Relaxed structures: Fm-3m Pt(100) on Fm-3m Th(100)

13 cells of Pt(100) on 8 of Th(100), with [05-1] along [001]; the film is strained by +0.1% and +0.1% in the plane and −0.1% along its normal. The learned potential PET-MAD placed the film on the substrate, for up to three pairs of terminations. DFT then relaxed up to 6 Å on each side of the interface, with the rest of the substrate held and the rest of the film rigid, and the same atoms of each slab alone.

The strained slab of Fm-3m Pt(100) alone (Pt78), relaxed in r2SCAN+rVV10:
78
Lattice="7.102 7.102 0 -7.102 7.102 0 0 0 23.04" pbc="T T F"
Pt -1.714 1.95 6.695
Pt 1.017 2.497 6.696
Pt -2.261 4.681 6.696
Pt 0.471 5.228 6.696
Pt 3.203 5.774 6.695
Pt 5.934 6.321 6.696
Pt -5.538 6.867 6.696
Pt -2.807 7.413 6.695
Pt -0.075 7.959 6.696
Pt 2.656 8.506 6.696
Pt -3.353 10.145 6.695
Pt -0.622 10.691 6.696
Pt 2.11 11.237 6.696
Pt -0.076 0.857 8.601
Pt -0.622 3.588 8.601
Pt 2.11 4.134 8.601
Pt -3.9 5.773 8.601
Pt -1.168 6.32 8.601
Pt 1.563 6.866 8.601
Pt 4.295 7.412 8.601
Pt -4.446 8.505 8.601
Pt -1.715 9.051 8.601
Pt 1.017 9.597 8.601
Pt 3.748 10.144 8.601
Pt -2.261 11.783 8.601
Pt 0.471 12.329 8.601
Pt -1.715 1.948 10.545
Pt 1.016 2.494 10.545
Pt -2.261 4.679 10.545
Pt 0.47 5.226 10.545
Pt 3.202 5.772 10.545
Pt 5.933 6.318 10.545
Pt -5.539 6.865 10.545
Pt -2.808 7.411 10.545
Pt -0.076 7.957 10.545
Pt 2.655 8.503 10.545
Pt -3.354 10.142 10.545
Pt -0.623 10.688 10.545
Pt 2.109 11.235 10.545
Pt -0.076 0.854 12.496
Pt -0.622 3.586 12.496
Pt 2.109 4.132 12.496
Pt -3.9 5.771 12.496
Pt -1.169 6.317 12.496
Pt 1.563 6.864 12.496
Pt 4.294 7.41 12.496
Pt -4.447 8.502 12.496
Pt -1.715 9.049 12.496
Pt 1.017 9.595 12.496
Pt 3.748 10.141 12.496
Pt -2.261 11.78 12.496
Pt 0.47 12.327 12.496
Pt -1.714 1.946 14.454
Pt 1.017 2.493 14.454
Pt -2.261 4.678 14.454
Pt 0.471 5.224 14.454
Pt 3.202 5.77 14.454
Pt 5.934 6.317 14.454
Pt -5.539 6.863 14.454
Pt -2.807 7.409 14.454
Pt -0.076 7.955 14.454
Pt 2.656 8.502 14.454
Pt -3.353 10.141 14.454
Pt -0.622 10.687 14.454
Pt 2.11 11.233 14.454
Pt -0.076 0.856 16.364
Pt -0.622 3.587 16.364
Pt 2.109 4.134 16.364
Pt -3.9 5.773 16.364
Pt -1.168 6.319 16.364
Pt 1.563 6.865 16.364
Pt 4.295 7.412 16.364
Pt -4.446 8.504 16.364
Pt -1.715 9.05 16.364
Pt 1.017 9.597 16.364
Pt 3.748 10.143 16.364
Pt -2.261 11.782 16.364
Pt 0.471 12.328 16.364
